Relaxed point defects in Hf3TiO8 (I-42m)

Each is one defect in a periodic cell, named by the atoms that it adds and removes. Nearby atoms may have rearranged, and its site needn't be the most stable one. Unless it was free, the lattice is the bulk crystal's, which may come from another functional.

Ti in place of one O atom (Hf15O39Ti6, charge +2), loosely relaxed in r2SCAN:
60
Lattice="7.5182 2.5061 -5.2039 -2.5061 7.5182 -5.2039 7.5182 2.5061 5.2039" pbc="T T T"
O 3.931 9.038 -8.795
Hf 5.022 7.508 -7.879
Hf 7.572 10.008 -7.844
O 1.372 8.509 -6.82
O 6.324 8.827 -6.727
O 6.16 6.267 -6.282
O 3.775 8.73 -6.261
O 8.894 8.967 -6.223
Ti 5.005 5.121 -5.32
Hf 2.466 7.402 -5.306
Hf 7.494 2.527 -5.163
Hf 7.566 7.629 -5.219
Ti 4.9 9.765 -5.176
Ti 10.055 10.02 -5.211
O 6.182 4.018 -4.309
O 3.769 6.046 -4.328
O 11.347 9.042 -4.315
O 8.838 6.136 -4.19
O 6.291 9.002 -4.19
O 8.897 11.074 -4.203
O -1.216 6.131 -4.148
O 1.385 6.415 -3.668
O 6.326 6.567 -3.726
O 3.697 8.597 -3.664
O 11.387 6.448 -3.581
O 8.678 8.548 -3.602
O 3.66 3.506 -3.504
O 8.591 3.547 -3.514
Hf 7.399 5.071 -2.912
Hf 2.528 5 -2.716
Hf 7.519 10.004 -2.714
Hf 5.056 2.442 -2.451
Hf 9.91 7.333 -2.471
Hf 5.035 7.568 -2.505
O 3.962 6.02 -1.694
O 11.11 8.857 -1.738
O 6.381 3.86 -1.569
O 11.022 3.973 -1.623
O 1.119 4.055 -1.59
O 8.866 5.684 -1.563
O 6.132 9.002 -1.545
O 6.389 6.387 -1.05
O 11.37 6.414 -0.977
O 8.727 8.474 -1.024
O 3.632 8.641 -1.022
O 1.312 1.48 -0.861
O 3.751 3.534 -0.937
Ti 7.571 4.93 -0.004
Hf 4.908 5.012 0.007
Ti 2.559 2.505 0.07
Hf 10.248 5.026 0.091
Ti 7.467 7.589 0.052
O 6.306 3.551 0.944
O 8.779 6.429 0.893
O 3.697 1.345 0.977
O 6.284 6.017 1.519
O 8.923 4.055 1.666
Hf 5.028 2.489 2.534
Hf 7.571 5.027 2.844
O 6.412 3.56 3.6

Ti in place of one O atom (Hf15O39Ti6, charge +4, atomic moments summing to 1.8 μB), loosely relaxed in r2SCAN:
60
Lattice="7.5182 2.5061 -5.2039 -2.5061 7.5182 -5.2039 7.5182 2.5061 5.2039" pbc="T T T"
O 3.971 9.024 -8.754
Hf 5.156 7.613 -7.855
Hf 7.582 10.106 -7.832
O 3.733 6.518 -6.867
O 1.385 8.48 -6.816
O 6.342 8.899 -6.666
O 6.187 6.235 -6.277
O 3.732 8.869 -6.199
O 8.955 8.912 -6.24
Ti 5.002 5.149 -5.257
Hf 2.486 7.46 -5.267
Ti 9.998 10.09 -5.264
Hf 7.499 2.5 -5.179
Hf 7.564 7.601 -5.2
Ti 4.849 9.701 -5.034
O 6.145 3.943 -4.272
O 3.743 6.065 -4.298
O 11.098 8.884 -4.24
O 8.926 11.18 -4.17
O -1.156 6.15 -4.126
O 8.826 6.168 -4.128
O 6.205 8.877 -4.066
O 6.294 6.449 -3.762
O 8.65 3.581 -3.717
O 1.338 6.422 -3.679
O 11.376 6.429 -3.592
O 3.709 8.608 -3.621
O 8.58 8.66 -3.634
O 3.587 3.556 -3.498
Hf 7.392 4.98 -2.9
Hf 2.549 5.079 -2.654
Hf 10.128 7.76 -2.687
Hf 7.452 10.13 -2.727
Hf 5.011 2.453 -2.486
Hf 5.145 7.584 -2.501
O 1.036 4.087 -1.671
O 4.074 6.01 -1.665
O 6.151 3.987 -1.555
O 11.287 3.878 -1.521
O 6.268 8.983 -1.472
O 8.846 4.655 -1.375
O 6.736 6.442 -1.159
O 8.9 8.443 -1.062
O 1.334 1.485 -1.04
O 11.302 6.495 -1.029
O 3.806 8.541 -0.954
O 3.576 3.531 -0.93
Hf 4.762 4.925 0.008
Ti 7.448 4.889 0.011
Hf 10.315 5.082 0.038
Ti 7.561 7.743 -0.026
Ti 2.452 2.454 0.115
O 8.682 6.387 0.7
O 3.691 1.365 1.026
O 6.255 3.566 0.972
O 8.815 4.011 1.449
O 6.164 6.027 1.479
Hf 5.029 2.526 2.533
Hf 7.494 5.052 2.827
O 6.404 3.54 3.627

Ti in place of one O atom (Hf15O39Ti6, charge +6), loosely relaxed in r2SCAN:
60
Lattice="7.5182 2.5061 -5.2039 -2.5061 7.5182 -5.2039 7.5182 2.5061 5.2039" pbc="T T T"
O 3.947 9.047 -8.845
Hf 7.612 9.984 -7.871
Hf 5.021 7.722 -7.712
O 3.716 6.442 -6.695
O 1.338 8.442 -6.744
O 6.269 8.99 -6.575
O 3.724 8.859 -6.216
O 6.235 6.258 -6.134
O 8.869 8.987 -6.143
Ti 4.969 5.193 -5.22
Hf 2.493 7.428 -5.189
Hf 7.614 7.582 -5.153
Ti 9.993 10.11 -5.224
Ti 4.895 9.697 -5.036
O 8.916 6.067 -4.451
O 6.209 3.984 -4.427
O 3.903 6.202 -4.083
O 10.894 8.914 -4.081
O 8.915 11.193 -4.063
O 8.814 3.51 -4.005
O -1.112 6.092 -3.957
O 6.13 8.798 -4.017
O 3.733 8.734 -3.668
O 1.421 6.337 -3.605
O 6.459 6.481 -3.552
O 3.598 3.597 -3.526
O 11.387 6.439 -3.514
O 8.483 8.516 -3.433
Hf 7.627 4.943 -3.226
Hf 7.384 10.095 -2.808
Hf 4.997 2.406 -2.476
Hf 2.618 5.06 -2.516
Hf 5.072 7.535 -2.532
Hf 10.07 7.639 -2.505
O 6.718 3.792 -1.73
O 1.006 4.186 -1.719
O 8.887 5.43 -1.613
O 1.41 1.53 -1.461
O 11.108 3.917 -1.512
O 3.96 6.11 -1.462
O 6.284 8.883 -1.411
O 3.789 3.548 -0.953
O 11.402 6.472 -0.98
O 3.662 8.622 -1.044
O 8.923 8.307 -0.838
O 6.372 6.316 -0.722
Ti 7.532 4.87 -0.371
Ti 2.584 2.295 -0.137
Hf 10.342 5.1 0.058
Ti 7.483 7.691 0.101
Hf 4.684 5.125 0.237
O 8.856 3.663 0.613
O 6.38 3.804 0.788
O 8.423 6.128 0.895
O 3.755 1.333 1.034
O 5.81 6.079 1.778
Hf 4.96 2.497 2.591
Hf 7.343 5.235 2.772
O 6.489 3.516 3.467
Hf 7.452 2.487 5.091

Ti in place of one O atom (Hf15O39Ti6, charge +3, atomic moments summing to 0.9 μB), loosely relaxed in r2SCAN:
60
Lattice="7.5182 2.5061 -5.2039 -2.5061 7.5182 -5.2039 7.5182 2.5061 5.2039" pbc="T T T"
O 3.969 9.024 -8.771
Hf 7.616 10.044 -7.865
Hf 5.144 7.616 -7.845
O 3.737 6.457 -6.882
O 1.414 8.37 -6.858
O 6.308 8.924 -6.674
O 6.22 6.269 -6.281
O 3.728 8.808 -6.201
O 8.855 8.989 -6.213
Ti 5.032 5.165 -5.287
Hf 2.465 7.388 -5.283
Hf 7.531 2.522 -5.183
Hf 7.554 7.622 -5.178
Ti 10.004 10.061 -5.242
Ti 4.824 9.726 -5.06
O 6.23 4.001 -4.376
O 3.783 6.066 -4.305
O 11.094 8.867 -4.236
O 8.916 11.17 -4.194
O -1.164 6.155 -4.103
O 8.811 6.181 -4.149
O 6.183 8.89 -4.091
O 1.395 6.404 -3.662
O 6.3 6.488 -3.728
O 8.653 3.593 -3.629
O 11.334 6.383 -3.64
O 3.682 8.612 -3.616
O 8.57 8.635 -3.596
O 3.699 3.564 -3.544
Hf 7.396 5.021 -2.896
Hf 2.542 5.005 -2.704
Hf 10.091 7.677 -2.659
Hf 7.415 10.092 -2.726
Hf 5.016 2.382 -2.468
Hf 5.092 7.571 -2.484
O 3.94 6.033 -1.665
O 6.218 3.913 -1.612
O 11.15 3.941 -1.58
O 1.106 4.099 -1.573
O 6.227 8.981 -1.487
O 8.828 5.215 -1.411
O 6.409 6.399 -1.061
O 1.391 1.498 -1.014
O 3.657 3.48 -0.973
O 11.417 6.461 -1.047
O 8.927 8.276 -1.006
O 3.736 8.593 -0.955
Hf 4.802 4.963 -0.046
Ti 7.477 4.96 0.033
Hf 10.323 5.121 0.042
Ti 7.512 7.617 0.033
Ti 2.498 2.501 0.14
O 6.203 3.568 0.903
O 3.687 1.32 0.975
O 8.741 6.358 0.962
O 8.831 3.968 1.436
O 6.189 6.036 1.514
Hf 5.033 2.542 2.535
Hf 7.579 5.102 2.817
O 6.502 3.534 3.53

Ti in place of one O atom (Hf15O39Ti6, charge +5, atomic moments summing to 0.9 μB), loosely relaxed in r2SCAN:
60
Lattice="7.5182 2.5061 -5.2039 -2.5061 7.5182 -5.2039 7.5182 2.5061 5.2039" pbc="T T T"
O 3.963 9.023 -8.758
Hf 5.152 7.604 -7.853
Hf 7.589 10.081 -7.836
O 3.762 6.476 -6.844
O 1.404 8.456 -6.836
O 6.343 8.884 -6.662
O 8.948 8.957 -6.26
O 6.203 6.237 -6.231
O 3.757 8.841 -6.215
Ti 4.95 5.161 -5.272
Hf 2.474 7.451 -5.287
Hf 7.573 7.629 -5.173
Ti 9.991 10.074 -5.225
Hf 12.504 12.504 -5.176
Ti 4.835 9.691 -5.042
O 6.173 3.981 -4.327
O 3.759 6.105 -4.275
O 11.149 8.889 -4.226
O 8.894 11.202 -4.173
O -1.169 6.126 -4.12
O 8.836 6.177 -4.089
O 6.212 8.922 -4.073
O 8.664 3.58 -3.709
O 1.326 6.396 -3.708
O 6.333 6.502 -3.704
O 8.615 8.712 -3.664
O 3.723 8.632 -3.641
O 3.624 3.594 -3.543
Hf 7.377 4.964 -2.925
Hf 2.548 5.076 -2.661
Hf 10.133 7.758 -2.713
Hf 7.43 10.146 -2.72
Hf 4.998 2.445 -2.498
Hf 5.111 7.582 -2.495
O 4.048 6.01 -1.67
O 11.234 3.919 -1.553
O 6.139 3.981 -1.597
O 1.071 4.107 -1.611
O 6.275 8.952 -1.466
O 8.769 4.62 -1.306
O 11.313 6.49 -1.069
O 8.894 8.423 -1.087
O 1.365 1.472 -1.031
O 3.589 3.509 -0.959
O 6.65 6.38 -1.04
O 3.774 8.528 -0.949
Hf 4.74 4.914 -0.034
Ti 7.49 4.921 0.049
Hf 10.336 5.103 0.02
Ti 7.559 7.753 -0.025
Ti 2.468 2.471 0.147
O 8.718 6.396 0.672
O 6.239 3.572 0.863
O 3.708 1.352 1.008
O 8.747 4.049 1.459
O 6.23 5.963 1.535
O 3.842 3.902 1.569
Hf 5.009 2.526 2.518
Hf 7.503 5.072 2.964
O 6.429 3.492 3.591

One Hf vacancy (Hf35O96Ti12, charge -4), loosely relaxed in r2SCAN:
143
Lattice="7.5182 7.5182 5.2039 7.5182 -7.5182 -5.2039 -5.0121 5.0121 -10.4078" pbc="T T T"
O 1.039 -1 -14.412
O 3.878 -1.16 -14.015
Hf 2.529 -0.08 -12.983
O -0.905 0.93 -12.139
O 4.048 1.067 -12.113
O 3.672 -1.327 -11.374
O 1.443 1.282 -11.36
O 6.438 1.46 -11.322
O -1.143 3.482 -11.233
Hf 5.076 0.055 -10.479
Ti -2.592 2.605 -10.492
Ti 2.522 2.558 -10.494
Ti 7.655 2.641 -10.376
Hf 0.048 4.992 -10.419
O 8.601 1.168 -9.608
O 6.478 -1.364 -9.494
O 3.621 1.359 -9.526
O 6.352 3.682 -9.526
O 1.478 -1.418 -9.421
O 1.411 3.591 -9.439
O 4.099 -1.043 -8.772
O 0.99 0.999 -8.782
O 8.745 3.648 -8.79
O 3.934 3.938 -8.753
O 1.152 6.042 -8.809
O 5.846 -3.979 -8.693
O 6.008 1.022 -8.738
O -0.969 4.073 -8.672
O 6.014 6.005 -8.706
Hf 2.536 -0.05 -7.987
Hf 7.611 -0.023 -8.024
Hf 7.529 4.945 -7.863
Hf -0.145 2.395 -7.842
Hf 4.891 2.417 -7.787
Hf 9.981 2.426 -7.782
Hf 2.438 4.881 -7.786
Hf -2.579 4.97 -7.797
Hf 0.078 7.444 -7.837
Hf 5.153 -2.377 -7.669
Hf 5.02 7.429 -7.709
O 1.676 8.394 -6.972
O 3.619 -3.442 -6.883
O 3.277 1.48 -6.94
O 8.312 1.489 -6.946
O 6.219 3.659 -6.864
O -1.398 6.463 -6.868
O 1.682 -1.418 -6.817
O 6.692 -1.362 -6.846
O 1.196 3.576 -6.83
O 3.623 6.252 -6.802
O 11.159 3.746 -6.749
O 8.692 6.286 -6.744
O 0.793 1.193 -6.159
O 1.142 6.071 -6.198
O 6.283 -3.755 -6.105
O 4.136 -1.132 -6.085
O 9.161 -1.105 -6.13
O 5.802 1.277 -6.079
O 3.619 3.791 -6.128
O -1.435 3.921 -6.108
O 8.642 3.855 -6.131
O 6.155 6.153 -6.121
O 4.023 8.644 -6.06
O 10.842 1.288 -6.042
Ti 4.944 4.916 -5.391
Ti 9.962 4.965 -5.381
Ti 5.175 -5.101 -5.292
Ti -0.076 4.933 -5.326
Hf 7.694 -2.427 -5.18
Hf 2.264 2.436 -5.22
Hf 7.325 2.494 -5.212
Hf 2.54 7.397 -5.231
Hf 7.535 7.489 -5.227
Hf 2.726 -2.49 -5.134
Hf 12.317 2.511 -5.137
Ti 10.013 0.034 -4.944
Ti 4.996 0.051 -4.949
O 9.223 -3.626 -4.356
O 4.222 -3.723 -4.332
O 11.358 -1.137 -4.261
O 3.549 1.072 -4.29
O 8.595 1.097 -4.307
O 0.812 3.685 -4.312
O 5.826 3.724 -4.312
O 10.847 3.772 -4.261
O 6.109 8.845 -4.292
O 1.302 -1.159 -4.224
O 6.308 -1.112 -4.228
O 3.985 6.038 -4.238
O 4.04 10.951 -3.955
O 8.797 -1.287 -3.555
O 1.085 1.264 -3.627
O 6.184 1.327 -3.568
O 1.538 6.307 -3.617
O 6.593 6.422 -3.577
O 6.794 -3.453 -3.49
O 3.746 -1.355 -3.504
O 11.235 1.347 -3.5
O 3.281 3.442 -3.472
O 8.328 3.48 -3.478
O 3.413 8.381 -3.47
Hf 5.075 7.471 -2.77
Hf 12.607 -0.049 -2.667
Hf 5.132 -2.582 -2.63
Hf 10.175 -2.513 -2.603
Hf 2.416 0.04 -2.615
Hf 7.506 0.036 -2.639
Hf 4.906 2.581 -2.551
Hf -0.056 2.609 -2.521
Hf 10.001 2.641 -2.525
Hf 2.643 5.076 -2.466
Hf 7.663 5.097 -2.476
O 11.045 -0.887 -1.682
O 4.002 0.937 -1.688
O 13.644 1.334 -1.657
O 6.13 3.971 -1.701
O 1.062 4.085 -1.694
O 5.749 9.065 -1.734
O 1.39 -1.383 -1.593
O 6.209 -1.134 -1.605
O 8.846 1.171 -1.622
O 4.19 6.066 -1.639
O 1.482 1.534 -1.215
O 8.711 -1.346 -0.952
O 6.365 1.385 -0.984
O 6.61 6.352 -0.974
O 3.742 3.619 -0.921
O 8.772 3.723 -0.916
O 11.169 1.604 -0.814
Ti 7.619 2.45 -0.109
Hf 10.038 0.05 0.007
Ti 2.47 2.404 0.032
Hf 5.155 4.989 -0.028
Ti 7.497 7.501 0.206
O 3.865 1.493 0.873
O 6.621 3.694 0.859
O 6.08 8.584 0.858
O 8.677 1.423 0.976
O 6.339 6.174 1.517
O 9.229 3.974 1.703
O 4.252 4.062 1.722
Hf 7.622 4.964 2.571
O 6.077 5.97 3.944
